Relaxed point defects in GeSi15C16 (P3m1)

Each is one defect in a periodic cell, named by the atoms that it adds and removes. Nearby atoms may have rearranged, and its site needn't be the most stable one. Unless it was free, the lattice is the bulk crystal's, which may come from another functional.

B in place of one C atom (BC47Ge3Si45, charge +1, atomic moments summing to 1.2 μB), relaxed in r2SCAN+rVV10:
96
Lattice="0 0 10.0975 9.2515 5.3414 0 0 10.6827 0" pbc="T T T"
C 3.088 5.343 0
C 0.003 10.682 0.003
C 6.171 10.684 0.001
Si 4.683 2.707 1.822
Si 1.469 2.718 1.865
Si 3.088 5.343 1.888
Si 6.179 5.342 1.865
Si 1.547 7.998 1.874
Si 4.622 7.996 1.872
Si 7.703 8.022 1.873
Si 3.085 10.594 1.869
Si 0 10.681 1.891
Si 6.17 10.684 1.889
Si 9.236 10.685 1.872
Si 7.714 13.361 1.866
C 0.004 7.121 2.447
C 6.173 7.124 2.447
C 1.534 4.475 2.527
C 4.643 4.475 2.511
C 3.086 7.122 2.521
C 9.233 7.124 2.526
C 1.533 9.771 2.526
C 4.643 9.771 2.529
C 7.712 9.792 2.522
B 3.112 12.477 2.457
C 6.194 12.465 2.512
C 7.712 15.134 2.516
Si 1.536 4.448 4.429
Si 4.629 4.447 4.408
Si 3.084 7.123 4.422
Ge 6.166 7.119 4.415
Si 9.24 7.124 4.429
Si 1.539 9.777 4.429
Si 4.622 9.785 4.431
Si 7.712 9.789 4.422
Si 6.168 12.465 4.41
Ge 9.25 12.458 4.415
Si 7.703 15.127 4.415
Ge 3.052 12.439 4.458
C 3.085 5.337 5.042
C 6.166 10.682 5.043
C 9.247 16.019 5.044
C 1.472 2.701 5.098
C 6.166 5.283 5.07
C 1.589 8.03 5.078
C 4.576 8.032 5.079
C 7.751 8.041 5.078
C 3.076 10.603 5.1
C 9.246 10.625 5.079
C 4.677 13.381 5.069
C 7.661 13.377 5.07
Si 3.085 5.339 6.936
Si 6.169 5.333 6.943
Si 6.167 10.682 6.937
Si 7.705 13.355 6.944
Si 9.25 16.02 6.938
Si 1.528 2.671 6.968
Si 1.548 8.009 6.955
Si 4.619 8.012 6.955
Si 7.713 8.015 6.955
Si 3.08 10.664 6.969
Si 9.25 10.674 6.955
Si 4.63 13.354 6.953
C 3.082 3.559 7.561
C 1.543 6.226 7.566
C 4.627 6.227 7.562
C 7.711 6.231 7.563
C 0.002 8.9 7.563
C 3.084 8.892 7.589
C 6.166 8.903 7.566
C 9.246 8.903 7.587
C 1.539 11.568 7.57
C 4.624 11.569 7.562
C 7.708 11.573 7.562
C 6.175 14.246 7.562
Si 6.185 14.252 9.434
Si 3.093 3.568 9.456
Si 1.545 6.229 9.46
Si 4.631 6.228 9.457
Si 7.716 6.233 9.458
Si 0.006 8.903 9.458
Si 3.087 8.888 9.462
Si 6.169 8.904 9.461
Si 9.243 8.908 9.461
Si 1.539 11.569 9.465
Si 4.637 11.576 9.458
Si 7.71 11.576 9.457
C 4.656 2.688 10.046
C 1.543 2.675 10.08
C 0 5.34 10.09
C 6.176 5.34 10.082
C 1.548 8.012 10.092
C 4.627 8.011 10.091
C 7.715 8.015 10.091
C 3.09 10.679 10.082
C 7.713 13.358 10.082

B in place of one C atom (BC47Ge3Si45, atomic moments summing to 0.6 μB), relaxed in r2SCAN+rVV10:
96
Lattice="0 0 10.0975 9.2515 5.3414 0 0 10.6827 0" pbc="T T T"
C 1.559 2.662 0.016
C 0.007 5.35 0.015
C 7.699 7.998 0.023
Si 1.547 2.666 1.883
Si 0.004 5.338 1.882
Si 3.086 5.337 1.886
Si 6.167 5.329 1.871
Si 1.551 8.015 1.871
Si 4.621 8.008 1.871
Si 7.707 8.004 1.887
Si 0.002 10.682 1.889
Si 3.09 10.672 1.873
Si 6.175 10.675 1.889
Si 4.638 13.35 1.872
Si 7.708 13.354 1.871
C 0.004 7.129 2.439
C 6.157 7.109 2.441
C 3.096 12.455 2.442
C 0.003 1.777 2.516
C 1.546 4.448 2.511
C 4.627 4.443 2.513
C 3.084 7.119 2.514
C 1.546 9.791 2.514
C 4.629 9.786 2.516
C 7.714 9.787 2.517
C 6.174 12.458 2.515
C 7.71 15.13 2.515
Si 4.635 4.442 4.414
Si 1.548 4.451 4.404
Ge 0.008 7.134 4.399
Si 3.087 7.126 4.414
Ge 6.159 7.109 4.402
Si 9.25 7.123 4.413
Si 1.551 9.79 4.415
Si 4.626 9.784 4.417
Si 7.717 9.782 4.415
Ge 3.101 12.455 4.402
Si 6.175 12.463 4.415
Si 7.707 15.128 4.416
C 1.507 2.693 5.044
C 0.007 5.296 5.043
C 3.091 5.34 5.04
C 7.741 8.024 5.045
C 0.003 10.68 5.042
C 6.172 10.678 5.044
C 6.168 5.276 5.073
C 1.597 8.042 5.071
C 4.577 8.035 5.074
C 3.087 10.626 5.074
C 4.682 13.376 5.071
C 7.668 13.375 5.073
Si -0.001 0.002 6.935
Si 1.595 2.679 6.909
Si 3.098 5.344 6.933
Si 6.169 5.318 6.948
Si 0.047 5.37 6.909
Si 1.561 8.031 6.946
Si 4.615 8.015 6.949
Si 7.688 7.986 6.925
Si 3.097 10.677 6.946
Si 6.179 10.67 6.936
Si 4.653 13.349 6.945
Si 7.716 13.357 6.945
C 1.544 0.894 7.565
C 3.118 3.562 7.562
C 4.633 6.229 7.563
C 7.696 6.2 7.564
C 1.569 6.257 7.561
C 0.007 8.901 7.562
C 3.085 8.912 7.582
C 6.144 8.896 7.565
B 9.234 8.892 7.595
C 4.634 11.57 7.563
C 7.72 11.566 7.563
C 6.176 14.228 7.581
Si 1.544 0.892 9.466
Si 3.088 3.556 9.461
Si 1.544 6.231 9.46
Si 4.628 6.227 9.46
Si 7.707 6.23 9.462
Si 0.003 8.902 9.459
Si 3.087 8.901 9.459
Si 6.174 8.892 9.463
Si 9.248 8.892 9.509
Si 4.635 11.566 9.461
Si 7.72 11.563 9.463
Si 6.172 14.236 9.458
C 3.086 5.338 10.091
C 6.166 5.327 10.086
C 1.549 8.016 10.086
C 4.621 8.01 10.086
C 0.001 10.68 10.094
C 3.089 10.676 10.087
C 6.174 10.676 10.095
C 4.636 13.348 10.087
C 7.71 13.351 10.085

B in place of one C atom (BC47Ge3Si45, charge +2, atomic moments summing to 1.9 μB), relaxed in r2SCAN+rVV10:
96
Lattice="0 0 10.0975 9.2515 5.3414 0 0 10.6827 0" pbc="T T T"
C 1.56 2.664 0.001
C 3.087 5.341 -0.001
C 0.004 5.359 0.004
C 0.001 10.682 -0.001
C 6.169 10.682 0
Si 1.543 2.671 1.895
Si 0.002 5.341 1.897
Si 3.089 5.343 1.892
Si 6.168 5.329 1.874
Si 1.552 8.019 1.876
Si 4.616 8.017 1.874
Si 7.716 8.015 1.889
Si 0.001 10.678 1.891
Si 3.086 10.671 1.876
Si 6.165 10.684 1.892
Si 4.638 13.357 1.876
Si 7.701 13.36 1.877
C 0.003 7.128 2.444
C 6.166 7.12 2.432
C 3.092 12.461 2.441
C 0.002 1.78 2.512
C 4.628 4.45 2.518
C 1.544 4.451 2.517
C 7.71 4.452 2.518
C 3.084 7.123 2.518
C 1.544 9.794 2.519
C 4.626 9.791 2.518
C 7.712 9.793 2.513
C 6.171 12.463 2.519
Si 0.001 1.77 4.41
Si 4.628 4.446 4.414
Si 1.545 4.451 4.418
Si 7.706 4.451 4.412
Ge 0 7.144 4.408
Si 3.081 7.124 4.414
Ge 6.147 7.108 4.398
Si 1.549 9.79 4.413
Si 4.624 9.786 4.412
Si 7.702 9.797 4.411
Ge 3.105 12.449 4.406
Si 6.17 12.468 4.414
C 3.083 5.34 5.045
C 7.754 8.036 5.045
C 0.001 10.678 5.045
C 6.165 10.684 5.044
C 1.495 2.689 5.059
C 6.166 5.284 5.074
C 1.592 8.04 5.076
C 4.577 8.037 5.075
C 3.084 10.623 5.075
C 9.246 10.629 5.062
C 4.676 13.381 5.074
C 7.659 13.382 5.076
Si 1.62 2.598 6.924
Si 3.085 5.34 6.932
Si 6.153 5.325 6.946
Si 1.55 8.033 6.949
Si 4.607 8.005 6.946
Si 7.631 7.962 6.903
Si 0.002 10.673 6.931
Si 3.106 10.655 6.945
Si 6.164 10.686 6.931
Si 9.233 10.784 6.928
Si 4.649 13.346 6.947
Si 7.699 13.382 6.946
B 0.009 3.564 7.556
C 3.098 3.558 7.569
C 6.164 3.561 7.586
C 1.55 6.245 7.571
C 4.622 6.228 7.566
C 7.705 6.211 7.565
C -0.001 8.9 7.568
C 3.085 8.897 7.587
C 6.152 8.906 7.566
C 1.556 11.534 7.572
C 4.625 11.571 7.567
C 7.685 11.601 7.574
Si 3.097 3.563 9.469
Si 1.552 6.24 9.47
Si 4.627 6.231 9.464
Si 7.711 6.221 9.465
Si 0 8.902 9.466
Si 3.084 8.902 9.466
Si 6.16 8.907 9.466
Si 1.546 11.56 9.471
Si 4.627 11.572 9.466
Si 7.701 11.581 9.473
Si 6.169 14.242 9.466
Si 0.016 3.571 9.561
C 6.167 5.337 10.089
C 1.547 8.018 10.092
C 4.622 8.012 10.089
C 7.706 8.009 10.086
C 3.089 10.677 10.092
C 4.635 13.353 10.091
C 7.708 13.359 10.094

B in place of one C atom (BC127Ge8Si120, charge -1), relaxed in r2SCAN+rVV10:
256
Lattice="-9.2515 -5.3414 -10.0975 -9.2515 -5.3414 10.0975 -6.1677 10.6827 -10.0975" pbc="T T T"
C -15.417 5.341 -20.189
Si -15.41 5.345 -18.291
C -16.963 4.449 -17.674
C -13.888 4.416 -17.675
Ge -15.416 1.778 -15.78
Si -13.864 4.448 -15.776
Si -16.96 4.45 -15.774
C -17.006 2.697 -15.121
C -13.828 2.693 -15.115
C -12.335 5.272 -15.093
Si -12.336 -0.003 -13.253
Si -15.416 5.341 -13.257
Si -15.421 -0.011 -13.24
Si -20.036 2.674 -13.239
Si -16.966 2.675 -13.244
Si -13.868 2.672 -13.239
Si -10.803 2.672 -13.24
Si -12.335 5.327 -13.238
Si -10.781 8.018 -13.238
C -12.337 -1.783 -12.628
C -20.044 0.889 -12.63
C -16.963 0.889 -12.629
C -13.878 0.886 -12.627
C -10.794 0.887 -12.627
C -18.496 3.563 -12.62
C -15.417 3.56 -12.628
C -12.335 3.554 -12.602
C -13.877 6.23 -12.624
C -10.792 6.23 -12.624
C -9.246 8.904 -12.601
Si -15.42 -1.783 -10.731
Si -12.337 -1.782 -10.73
Si -9.256 -1.78 -10.74
Si -23.124 0.891 -10.725
Si -20.049 0.891 -10.725
Si -16.965 0.888 -10.729
Si -13.878 0.887 -10.729
Si -10.795 0.887 -10.73
Si -18.498 3.562 -10.741
Si -15.418 3.561 -10.73
Si -12.335 3.557 -10.73
Si -9.252 3.56 -10.73
Si -13.877 6.23 -10.732
Si -10.792 6.229 -10.731
Si -7.711 6.23 -10.73
Si -9.249 8.902 -10.728
C -13.883 -2.671 -10.104
C -10.795 -2.669 -10.106
C -21.587 -0.027 -10.13
C -18.504 -0.001 -10.093
C -15.421 -0.007 -10.104
C -12.338 -0.001 -10.094
C -9.255 -0.002 -10.106
C -20.023 2.682 -10.131
C -16.96 2.672 -10.107
C -13.873 2.671 -10.103
C -10.797 2.671 -10.103
C -15.417 5.341 -10.095
C -12.335 5.335 -10.103
C -9.252 5.339 -10.093
C -10.79 8.013 -10.102
C -7.712 8.012 -10.101
Si -12.334 -5.348 -8.217
Si -20.045 -2.677 -8.218
Si -16.957 -2.668 -8.218
Si -13.887 -2.669 -8.219
Si -10.798 -2.669 -8.218
Si -7.735 -2.657 -8.228
Si -21.586 -0.031 -8.228
Si -18.51 0.003 -8.194
Si -15.42 -0.007 -8.218
Si -12.336 -0.001 -8.2
Si -9.256 0.001 -8.218
Si -20.019 2.684 -8.229
Si -16.956 2.672 -8.219
Si -13.868 2.672 -8.219
Si -10.799 2.675 -8.219
Si -7.704 2.671 -8.218
Si -15.418 5.341 -8.202
Si -12.335 5.335 -8.22
Si -9.252 5.34 -8.2
Si -6.17 5.329 -8.219
Si -10.787 8.014 -8.219
Si -7.714 8.014 -8.217
C -18.498 -3.572 -7.655
C -12.347 -3.561 -7.654
C -15.408 1.78 -7.655
C -9.257 1.788 -7.655
C -12.334 7.121 -7.653
C -6.173 7.109 -7.654
C -15.422 -3.562 -7.577
C -9.286 -3.555 -7.577
C -20.033 -0.925 -7.578
C -16.959 -0.893 -7.577
C -13.879 -0.892 -7.577
C -10.798 -0.889 -7.577
C -7.733 -0.865 -7.578
C -18.468 1.786 -7.578
C -12.333 1.782 -7.578
C -6.168 1.782 -7.577
C -7.71 4.447 -7.577
C -13.874 4.45 -7.579
C -10.796 4.451 -7.578
C -9.252 7.122 -7.577
Si -16.965 -6.235 -5.677
Si -13.871 -6.234 -5.676
Si -21.587 -3.558 -5.675
Ge -18.505 -3.562 -5.683
Si -15.421 -3.555 -5.676
Ge -12.335 -3.559 -5.682
Ge -6.167 -3.562 -5.68
Si -9.246 -3.55 -5.678
Si -20.057 -0.893 -5.679
Si -16.962 -0.892 -5.676
Si -13.884 -0.893 -5.675
Si -10.79 -0.893 -5.675
Si -7.717 -0.902 -5.679
Si -18.508 1.792 -5.678
Ge -15.42 1.781 -5.683
Si -12.336 1.786 -5.677
Ge -9.252 1.778 -5.683
Si -6.168 1.779 -5.676
Si -16.964 4.448 -5.675
Si -13.871 4.448 -5.677
Si -10.797 4.448 -5.677
Si -7.705 4.445 -5.676
Si -4.63 4.444 -5.675
Si -9.249 7.127 -5.676
C -15.419 -5.342 -5.051
C -9.248 -5.341 -5.05
C -18.505 0.001 -5.051
C -6.167 -0.004 -5.051
C -9.251 5.34 -5.051
C -13.827 -7.984 -5.022
C -18.502 -5.399 -5.023
C -12.334 -5.397 -5.023
C -20.093 -2.648 -5.018
C -16.914 -2.644 -5.021
C -13.928 -2.643 -5.02
C -10.748 -2.641 -5.018
C -7.767 -2.638 -4.995
C -15.421 -0.057 -5.02
C -9.255 -0.056 -5.018
C -12.338 0.001 -5.049
C -17.006 2.7 -5.017
C -13.829 2.698 -5.023
C -10.841 2.698 -5.023
C -7.661 2.696 -5.021
C -4.674 2.695 -5.02
C -12.334 5.284 -5.022
C -6.168 5.281 -5.02
Si -15.419 -5.346 -3.157
Si -18.505 -0.001 -3.159
Si -12.337 -0.002 -3.156
Si -6.168 -0.004 -3.159
Si -15.415 5.342 -3.156
Si -9.254 5.341 -3.157
Si -16.968 -8.008 -3.142
Si -18.504 -5.352 -3.146
Si -12.333 -5.35 -3.146
Si -16.956 -2.669 -3.143
Si -13.886 -2.669 -3.142
Si -10.786 -2.666 -3.142
Si -7.721 -2.665 -3.141
Si -15.421 -0.01 -3.143
Si -9.254 -0.011 -3.142
Si -3.08 -0.01 -3.141
Si -16.966 2.676 -3.141
Si -13.87 2.673 -3.145
Si -10.802 2.673 -3.146
Si -7.704 2.673 -3.143
Si -4.634 2.672 -3.143
Si -12.335 5.331 -3.142
C -18.509 -7.12 -2.522
C -15.419 -7.123 -2.532
C -16.961 -4.454 -2.531
C -13.878 -4.454 -2.531
C -10.792 -4.451 -2.531
C -18.504 -1.783 -2.53
C -15.421 -1.783 -2.513
C -12.338 -1.782 -2.529
C -9.256 -1.779 -2.505
C -6.167 -1.78 -2.526
C -16.962 0.889 -2.53
C -13.879 0.888 -2.53
C -10.795 0.889 -2.53
C -7.71 0.888 -2.53
C -4.625 0.888 -2.53
C -15.416 3.561 -2.529
C -12.335 3.553 -2.522
C -9.253 3.56 -2.531
C -6.169 3.558 -2.513
C -13.876 6.231 -2.532
Si -15.419 -7.128 -0.628
Si -16.959 -4.456 -0.631
Si -13.879 -4.456 -0.631
Si -10.792 -4.453 -0.633
Si -15.42 -1.783 -0.634
Si -12.337 -1.782 -0.632
Si -9.253 -1.781 -0.632
Si -6.167 -1.781 -0.634
Si -13.878 0.887 -0.632
Si -10.795 0.888 -0.632
Si -7.709 0.888 -0.633
Si -4.626 0.887 -0.632
Si -1.538 0.888 -0.63
Si -15.417 3.562 -0.63
Si -12.335 3.554 -0.642
Si -9.253 3.562 -0.631
C -16.983 -8.001 -0.032
C -15.42 -5.344 0.005
C -12.332 -5.344 -0.009
C -16.958 -2.671 -0.006
C -13.882 -2.671 -0.006
C -10.79 -2.67 -0.006
C -7.713 -2.67 -0.005
C -15.421 -0.008 -0.006
C -12.336 -0.004 0.003
C -9.251 -0.006 -0.005
C -6.168 -0.002 0.005
C -3.084 -0.005 -0.004
C -13.875 2.666 -0.008
C -10.796 2.666 -0.009
C -7.707 2.671 -0.006
Si -15.419 -5.352 1.904
Si -12.33 -5.341 1.879
Si -13.883 -2.67 1.88
Si -10.786 -2.666 1.878
Si -7.713 -2.669 1.878
Si -12.335 -0.002 1.897
Si -9.249 -0.009 1.879
Si -6.167 -0.002 1.897
Si -13.877 2.664 1.88
C -12.329 -3.553 2.443
B -15.419 -8.903 2.451
C -13.854 -6.207 2.52
C -10.788 -6.23 2.52
C -9.249 -3.559 2.519
C -13.879 -0.893 2.521
C -10.79 -0.892 2.519
C -7.709 -0.895 2.519
C -4.625 -0.893 2.52
C -12.335 1.774 2.521
Si -13.869 -6.243 4.419
Ge -12.334 -3.565 4.415
Si -9.25 -3.556 4.42
Ge -6.166 -3.561 4.417
Si -10.788 -0.896 4.42
C -9.248 -5.341 5.047
C -12.335 -0.005 5.049
C -13.818 -7.979 5.103
C -12.331 -5.398 5.08
C -10.744 -2.645 5.075
C -7.757 -2.643 5.076
Si -10.786 -2.667 6.952
C -10.79 -4.451 7.569
